Relaxed crystal structures

BeF2 (I-42d), relaxed in r2SCAN:
{"group": "I-42d", "cell": {"a": 4.616, "c": 7.038}, "sites": [["Be", "4a", 0, 0, 0], ["F", "8d", 0.1161, 0.25, 0.125]]}

BeB2C2 (Pm), relaxed in r2SCANh:
{"group": "Pm", "cell": {"a": 4.633, "b": 2.707, "c": 3.418, "beta": 112.81}, "sites": [["C", "1a", 0, 0, 0], ["B", "1a", 0.3492, 0, 0.06], ["C", "1b", 0.533, 0.5, 0.0959], ["B", "1b", 0.8342, 0.5, -0.0056], ["Be", "1a", 0.8051, 0, 0.4177]]}

BeB2C4 (Cm), relaxed in r2SCAN:
{"group": "Cm", "cell": {"a": 4.527, "b": 7.886, "c": 3.443, "beta": 112.4}, "sites": [["C", "2a", 0, 0, 0], ["C", "2a", 0.6673, 0, -0.0163], ["C", "4b", 0.1638, 0.1576, 0.0195], ["B", "4b", 0.4976, 0.1701, -0.001], ["Be", "2a", 0.4397, 0, 0.4053]]}
